Relaxed crystal structures

LiSr4B3N6 (Im-3m), relaxed in PBE:
{"group": "Im-3m", "cell": {"a": 7.482}, "sites": [["Li", "2a", 0, 0, 0], ["Sr", "8c", 0.25, 0.25, 0.25], ["B", "6b", 0, 0.5, 0.5], ["N", "12e", 0.3195, 0, 0]]}

Sr2NH (R-3m), relaxed in PBE:
{"group": "R-3m", "cell": {"a": 3.819, "c": 19.039}, "sites": [["Sr", "6c", 0, 0, 0.2615], ["N", "3a", 0, 0, 0], ["H", "3b", 0, 0, 0.5]]}

SrMg2N2 (P-3m1), relaxed in PBE:
{"group": "P-3m1", "cell": {"a": 3.639, "c": 6.392}, "sites": [["Sr", "1a", 0, 0, 0], ["Mg", "2d", "1/3", "2/3", 0.6315], ["N", "2d", "1/3", "2/3", 0.2792]]}

Sr2NI (R-3m), relaxed in PBE:
{"group": "R-3m", "cell": {"a": 4.026, "c": 23.447}, "sites": [["Sr", "6c", 0, 0, 0.2769], ["N", "3a", 0, 0, 0], ["I", "3b", 0, 0, 0.5]]}

SrReN3 (C2/c), relaxed in PBE:
{"group": "C2/c", "cell": {"a": 11.105, "b": 10.524, "c": 6.284, "beta": 107.75}, "sites": [["Sr", "4e", 0, 0.9075, 0.25], ["Sr", "4e", 0, 0.3117, 0.25], ["Re", "8f", 0.2894, 0.0852, 0.2556], ["N", "8f", 0.1234, 0.1084, 0.1667], ["N", "8f", 0.3645, 0.2311, 0.331], ["N", "8f", 0.3431, 0.0116, 0.0211]]}

Sr4HfN4 (P-1), relaxed in PBE:
{"group": "P-1", "cell": {"a": 6.489, "b": 6.483, "c": 9.699, "alpha": 79.82, "beta": 71.49, "gamma": 67.64}, "sites": [["Hf", "2i", 0.8478, 0.2157, 0.7589], ["N", "2i", -0.1606, 0.3699, 0.9327], ["N", "2i", 0.641, 0.0169, 0.8041], ["N", "2i", 0.1748, 0.0197, 0.6317], ["N", "2i", 0.7031, 0.4703, 0.6167], ["Sr", "2i", 0.2368, 0.2482, -0.0185], ["Sr", "2i", 0.4061, 0.7439, 0.8221], ["Sr", "2i", 0.4798, 0.2311, 0.5714], ["Sr", "2i", 0.9553, 0.7332, 0.6065]]}
